Relaxed structures: I-42d CuAlS2(101) on Fm-3m KBr(110)

3 cells of CuAlS2(101) on 3 of KBr(110), with [11-1] along [001]; the film is strained by +2.0% and −3.8% in the plane and +1.2% along its normal. The learned potential PET-MAD placed the film on the substrate, for up to three pairs of terminations. DFT then relaxed up to 6 Å on each side of the interface, with the rest of the substrate held and the rest of the film rigid, and the same atoms of each slab alone.

The interface (24 Al, 24 Br, 24 Cu, 24 K and 48 S atoms), relaxed in r2SCAN+rVV10:
144
Lattice="0 6.5452 0 -13.8845 0 0 0 0 50.4" pbc="T T F"
K -11.577 3.267 7.119
K -6.949 3.267 7.119
K -2.32 3.267 7.119
Br -11.559 6.542 7.056
Br -6.931 6.542 7.056
Br -2.302 6.542 7.056
K -13.879 0 9.291
K -9.251 0 9.291
K -4.623 0 9.291
Br -9.259 3.275 9.327
Br -4.631 3.275 9.327
Br -0.003 3.275 9.327
Br -11.57 0 11.653
Br -6.942 0 11.653
Br -2.314 0 11.653
K -11.57 3.273 11.653
K -6.942 3.273 11.653
K -2.314 3.273 11.653
K -9.256 0 13.967
K -4.628 0 13.967
K 0 0 13.967
Br -9.256 3.273 13.967
Br -4.628 3.273 13.967
Br 0 3.273 13.967
Br -11.57 0 16.281
Br -6.942 0 16.281
Br -2.314 0 16.281
K -11.57 3.273 16.281
K -6.942 3.273 16.281
K -2.314 3.273 16.281
K -9.256 0 18.595
K -4.628 0 18.595
K 0 0 18.595
Br -9.256 3.273 18.595
Br -4.628 3.273 18.595
Br 0 3.273 18.595
K -11.596 3.307 20.758
Br -11.475 0.107 20.887
Br -2.483 0.343 20.925
K -6.864 2.991 20.913
Br -6.994 6.208 20.874
K -2.229 3.623 20.967
Br -13.651 4.071 22.879
K -0.137 0.757 23.224
K -9.627 5.441 23.31
K -4.971 0.137 23.369
Br -8.49 1.844 23.626
Br -3.949 3.453 23.753
S -7.205 4.575 25.182
S -2.497 6.453 25.178
S -11.884 2.044 25.327
Al -7.593 2.476 25.787
Al -2.986 4.375 25.791
S -5.842 1.168 26.263
S -1.212 3.127 26.276
S -10.478 5.351 26.285
Al -11.997 0.342 26.669
Al -1.793 1.077 26.936
Al -10.991 3.269 26.949
Al -6.323 5.606 26.932
S -9.059 2.223 27.506
S -4.471 4.419 27.503
S -13.881 6.392 27.662
Cu -9.62 0.052 28.031
Cu -4.976 2.263 28.081
Cu -0.405 4.174 28.113
S -7.687 5.507 28.742
S -3.113 1.095 28.766
S -12.312 3.23 28.78
Cu -12.787 1.032 29.258
Cu -8.158 3.328 29.299
Cu -3.543 5.461 29.306
S -6.305 2.151 29.97
S -1.696 4.296 29.998
S -10.906 6.467 29.968
Al -6.755 0 30.523
Al -2.154 2.148 30.513
Al -11.395 4.32 30.533
S -0.296 1.028 31.137
S -9.552 3.209 31.137
S -4.924 5.391 31.137
Al -10.033 1.069 31.724
Al -5.405 3.25 31.724
Al -0.777 5.432 31.724
S -3.529 2.153 32.295
S -12.785 4.335 32.295
S -8.157 6.516 32.295
Cu -13.271 2.18 32.895
Cu -8.642 4.362 32.895
Cu -4.014 6.544 32.895
S -11.388 1.049 33.527
S -6.76 3.231 33.527
S -2.132 5.412 33.527
Cu -7.226 1.057 34.081
Cu -2.597 3.238 34.081
Cu -11.854 5.42 34.081
S -0.736 2.091 34.751
S -9.992 4.273 34.751
S -5.364 6.455 34.751
Al -10.453 2.123 35.288
Al -5.825 4.305 35.288
Al -1.197 6.487 35.288
S -8.611 0.992 35.905
S -3.983 3.173 35.905
S -13.239 5.355 35.905
Al -4.464 1.032 36.492
Al -13.72 3.214 36.492
Al -9.092 5.396 36.492
S -11.844 2.117 37.063
S -7.216 4.298 37.063
S -2.587 6.48 37.063
Cu -7.701 2.144 37.663
Cu -3.073 4.326 37.663
Cu -12.33 6.508 37.663
S -5.819 1.013 38.295
S -1.191 3.195 38.295
S -10.447 5.376 38.295
Cu -1.657 1.025 38.848
Cu -10.913 3.206 38.848
Cu -6.285 5.388 38.848
S -9.042 2.071 39.516
S -4.414 4.252 39.516
S -13.67 6.434 39.516
Al -4.893 2.11 40.045
Al -0.265 4.292 40.045
Al -9.521 6.473 40.045
S -3.08 0.917 40.639
S -12.336 3.099 40.639
S -7.708 5.281 40.639
Al -12.859 0.976 41.377
Al -8.23 3.157 41.377
Al -3.602 5.339 41.377
S -6.319 1.955 41.796
S -1.691 4.137 41.796
S -10.947 6.319 41.796
Cu -1.68 1.831 42.099
Cu -10.936 4.012 42.099
Cu -6.308 6.194 42.099
Cu -10.074 1.475 42.752
Cu -5.445 3.657 42.752
Cu -0.817 5.838 42.752
S -13.877 1.152 43.348
S -9.249 3.333 43.348
S -4.621 5.515 43.348

The strained slab of I-42d CuAlS2(101) alone (24 Al, 24 Cu and 48 S atoms), relaxed in r2SCAN+rVV10:
96
Lattice="0 6.5452 0 -13.8845 0 0 0 0 32" pbc="T T F"
S -11.833 2.122 6.928
S -7.206 4.305 6.927
S -2.576 6.486 6.929
S -5.78 0.999 7.882
S -1.151 3.181 7.882
S -10.407 5.363 7.881
Al -11.979 0.32 8.101
Al -7.351 2.502 8.1
Al -2.723 4.683 8.101
Al -1.725 1.127 8.579
Al -10.981 3.308 8.578
Al -6.354 5.489 8.578
S -9.156 2.133 9.325
S -4.528 4.314 9.325
S -13.784 6.495 9.325
Cu -5.05 2.107 9.732
Cu -0.421 4.288 9.733
Cu -9.678 6.47 9.733
S -3.06 1.11 10.434
S -12.316 3.292 10.434
S -7.688 5.474 10.434
Cu -12.767 1.116 10.994
Cu -8.139 3.298 10.995
Cu -3.511 5.48 10.995
S -6.292 2.116 11.685
S -1.664 4.298 11.685
S -10.92 6.479 11.685
Al -2.135 2.146 12.216
Al -11.392 4.328 12.216
Al -6.763 6.51 12.216
S -0.284 1.029 12.838
S -9.54 3.211 12.838
S -4.912 5.392 12.838
Al -10.022 1.07 13.425
Al -5.393 3.251 13.425
Al -0.765 5.433 13.425
S -3.517 2.154 13.995
S -12.773 4.336 13.995
S -8.145 6.517 13.995
Cu -4.003 0 14.595
Cu -13.259 2.182 14.595
Cu -8.631 4.363 14.595
S -11.377 1.05 15.227
S -6.749 3.232 15.227
S -2.12 5.413 15.227
Cu -7.214 1.058 15.781
Cu -2.586 3.239 15.781
Cu -11.842 5.421 15.781
S -0.724 2.092 16.451
S -9.98 4.274 16.451
S -5.352 6.456 16.451
Al -10.442 2.124 16.989
Al -5.814 4.306 16.989
Al -1.185 6.488 16.989
S -8.599 0.993 17.606
S -3.971 3.174 17.606
S -13.228 5.356 17.606
Al -4.452 1.034 18.193
Al -13.709 3.215 18.193
Al -9.081 5.397 18.193
S -11.832 2.118 18.764
S -7.204 4.3 18.764
S -2.576 6.481 18.764
Cu -7.69 2.145 19.364
Cu -3.062 4.327 19.364
Cu -12.318 6.509 19.364
S -5.808 1.014 19.996
S -1.179 3.196 19.996
S -10.436 5.377 19.996
Cu -1.645 1.026 20.549
Cu -10.902 3.208 20.549
Cu -6.273 5.389 20.549
S -9.031 2.072 21.216
S -4.402 4.253 21.216
S -13.659 6.435 21.216
Al -4.881 2.111 21.745
Al -0.253 4.293 21.745
Al -9.509 6.475 21.745
S -3.068 0.918 22.339
S -12.324 3.1 22.339
S -7.696 5.282 22.339
Al -12.847 0.977 23.077
Al -8.219 3.159 23.077
Al -3.591 5.34 23.077
S -6.308 1.956 23.497
S -1.679 4.138 23.497
S -10.936 6.32 23.497
Cu -1.668 1.832 23.8
Cu -10.925 4.013 23.8
Cu -6.297 6.195 23.8
Cu -10.062 1.476 24.452
Cu -5.434 3.658 24.452
Cu -0.806 5.84 24.452
S -13.866 1.153 25.048
S -9.237 3.335 25.048
S -4.609 5.516 25.048

The interface (24 Al, 24 Br, 24 Cu, 24 K and 48 S atoms), relaxed in r2SCAN+rVV10:
144
Lattice="0 6.5452 0 -13.8845 0 0 0 0 50.4" pbc="T T F"
K -11.577 3.267 7.146
K -6.949 3.267 7.146
K -2.32 3.267 7.146
Br -11.559 6.542 7.083
Br -6.931 6.542 7.083
Br -2.302 6.542 7.083
K -13.879 0 9.318
K -9.251 0 9.318
K -4.623 0 9.318
Br -9.259 3.275 9.354
Br -4.631 3.275 9.354
Br -0.003 3.275 9.354
Br -11.57 0 11.68
Br -6.942 0 11.68
Br -2.314 0 11.68
K -11.57 3.273 11.68
K -6.942 3.273 11.68
K -2.314 3.273 11.68
K -9.256 0 13.994
K -4.628 0 13.994
K 0 0 13.994
Br -9.256 3.273 13.994
Br -4.628 3.273 13.994
Br 0 3.273 13.994
Br -11.57 0 16.308
Br -6.942 0 16.308
Br -2.314 0 16.308
K -11.57 3.273 16.308
K -6.942 3.273 16.308
K -2.314 3.273 16.308
K -9.256 0 18.622
K -4.628 0 18.622
K 0 0 18.622
Br -9.256 3.273 18.622
Br -4.628 3.273 18.622
Br 0 3.273 18.622
K -2.324 3.077 20.846
K -11.62 3.486 20.877
Br -2.302 6.361 20.885
Br -11.545 0.226 20.957
K -6.918 3.211 20.987
Br -6.943 6.502 20.983
Br -0.128 3.575 23.043
Br -9.358 3.781 23.028
K -4.6 5.75 23.149
K -13.862 0.247 23.215
Br -4.409 2.514 23.234
K -9.257 0.517 23.357
Cu -3.999 1.366 25.327
S -11.451 1.91 25.34
Cu -13.364 2.938 25.292
S -6.655 4.433 25.335
Cu -8.826 4.463 25.341
S -2.282 6.501 25.343
Cu -12.019 0.167 26.548
Cu -7.367 2.643 26.487
Cu -2.748 4.647 26.459
S -5.699 1.078 26.736
S -1.104 3.126 26.741
S -10.365 5.183 26.715
Al -1.601 0.927 27.211
Al -10.872 2.992 27.191
Al -6.129 5.408 27.231
S -8.967 1.972 27.889
S -4.316 4.267 27.97
S -13.654 6.351 27.954
Al -9.399 6.347 28.449
Al -4.762 2.114 28.511
Al -0.153 4.187 28.504
S -7.504 5.32 29.035
S -2.903 0.987 29.06
S -12.156 3.107 29.058
Cu -12.638 0.953 29.649
Cu -8.021 3.154 29.616
Cu -3.351 5.39 29.696
S -6.13 2.041 30.293
S -1.495 4.211 30.304
S -10.735 6.387 30.268
Cu -1.967 2.044 30.838
Cu -11.224 4.226 30.838
Cu -6.596 6.408 30.838
S -0.106 0.897 31.508
S -9.362 3.079 31.508
S -4.734 5.261 31.508
Al -9.823 0.929 32.046
Al -5.195 3.111 32.046
Al -0.567 5.293 32.046
S -3.353 1.979 32.663
S -12.609 4.161 32.663
S -7.981 6.343 32.663
Al -13.09 2.02 33.25
Al -8.462 4.202 33.25
Al -3.834 6.384 33.25
S -11.214 0.923 33.82
S -6.586 3.104 33.82
S -1.958 5.286 33.82
Cu -7.071 0.95 34.42
Cu -2.443 3.132 34.42
Cu -11.7 5.314 34.42
S -0.561 2.001 35.053
S -9.817 4.182 35.053
S -5.189 6.364 35.053
Cu -10.283 2.008 35.606
Cu -5.655 4.19 35.606
Cu -1.027 6.372 35.606
S -8.421 0.861 36.276
S -3.793 3.043 36.276
S -13.049 5.225 36.276
Al -4.254 0.893 36.814
Al -13.511 3.075 36.814
Al -8.882 5.256 36.814
S -11.668 1.943 37.431
S -7.04 4.125 37.431
S -2.412 6.307 37.431
Al -7.521 1.984 38.018
Al -2.893 4.166 38.018
Al -12.149 6.348 38.018
S -5.65 0.88 38.579
S -1.022 3.061 38.579
S -10.278 5.243 38.579
Cu -1.432 0.9 39.2
Cu -10.689 3.082 39.2
Cu -6.061 5.264 39.2
S -8.836 1.925 39.841
S -4.208 4.106 39.841
S -13.464 6.288 39.841
Cu -4.859 1.932 40.444
Cu -0.231 4.114 40.444
Cu -9.487 6.296 40.444
S -2.92 0.806 40.93
S -12.176 2.988 40.93
S -7.548 5.169 40.93
Al -12.556 0.821 41.651
Al -7.928 3.003 41.651
Al -3.299 5.184 41.651
Al -1.536 1.993 42.181
Al -10.793 4.174 42.181
Al -6.164 6.356 42.181
S -6.071 1.992 42.372
S -1.443 4.173 42.372
S -10.7 6.355 42.372
S -0.092 0.896 43.332
S -9.348 3.078 43.332
S -4.72 5.259 43.332

The strained slab of I-42d CuAlS2(101) alone (24 Al, 24 Cu and 48 S atoms), relaxed in r2SCAN+rVV10:
96
Lattice="0 6.5452 0 -13.8845 0 0 0 0 32" pbc="T T F"
S -11.299 2.115 6.947
S -6.671 4.297 6.947
S -2.042 6.479 6.947
Cu -3.997 0.501 7.493
Cu -13.253 2.682 7.493
Cu -8.625 4.864 7.493
Cu -12.067 0.421 8.161
Cu -7.439 2.603 8.161
Cu -2.811 4.784 8.161
S -5.818 0.968 8.492
S -1.19 3.149 8.492
S -10.446 5.331 8.492
Al -1.573 0.905 8.9
Al -10.829 3.087 8.9
Al -6.201 5.268 8.9
S -8.97 2.015 9.657
S -4.342 4.197 9.657
S -13.598 6.378 9.657
Al -4.764 2.031 10.217
Al -0.135 4.212 10.217
Al -9.392 6.394 10.217
S -2.885 0.944 10.771
S -12.141 3.125 10.771
S -7.513 5.307 10.77
Cu -12.63 0.98 11.38
Cu -8.002 3.162 11.38
Cu -3.374 5.344 11.381
S -6.117 2.026 12.012
S -1.488 4.208 12.013
S -10.745 6.389 12.012
Cu -1.964 2.035 12.56
Cu -11.22 4.217 12.56
Cu -6.592 6.399 12.56
S -0.102 0.888 13.23
S -9.358 3.07 13.23
S -4.73 5.252 13.23
Al -9.82 0.92 13.768
Al -5.192 3.102 13.768
Al -0.563 5.284 13.768
S -3.349 1.97 14.385
S -12.606 4.152 14.385
S -7.977 6.334 14.385
Al -13.087 2.011 14.972
Al -8.459 4.193 14.972
Al -3.83 6.375 14.972
S -11.21 0.913 15.542
S -6.582 3.095 15.542
S -1.954 5.277 15.542
Cu -7.068 0.941 16.142
Cu -2.44 3.123 16.142
Cu -11.696 5.305 16.142
S -0.557 1.991 16.774
S -9.814 4.173 16.774
S -5.186 6.355 16.774
Cu -10.279 1.999 17.328
Cu -5.651 4.181 17.328
Cu -1.023 6.362 17.328
S -8.417 0.852 17.998
S -3.789 3.034 17.998
S -13.046 5.215 17.998
Al -4.251 0.884 18.536
Al -13.507 3.066 18.536
Al -8.879 5.247 18.536
S -11.665 1.934 19.153
S -7.037 4.116 19.153
S -2.408 6.298 19.153
Al -7.518 1.975 19.74
Al -2.89 4.157 19.74
Al -12.146 6.338 19.74
S -5.646 0.87 20.301
S -1.018 3.052 20.301
S -10.274 5.234 20.301
Cu -1.429 0.891 20.922
Cu -10.685 3.073 20.922
Cu -6.057 5.254 20.922
S -8.832 1.915 21.562
S -4.204 4.097 21.562
S -13.46 6.279 21.562
Cu -4.855 1.923 22.166
Cu -0.227 4.105 22.166
Cu -9.484 6.287 22.166
S -2.916 0.797 22.651
S -12.173 2.978 22.651
S -7.544 5.16 22.651
Al -12.552 0.812 23.373
Al -7.924 2.993 23.373
Al -3.296 5.175 23.373
Al -1.533 1.984 23.903
Al -10.789 4.165 23.903
Al -6.161 6.347 23.903
S -6.068 1.982 24.094
S -1.44 4.164 24.094
S -10.696 6.346 24.094
S -0.088 0.887 25.054
S -9.344 3.068 25.054
S -4.716 5.25 25.054
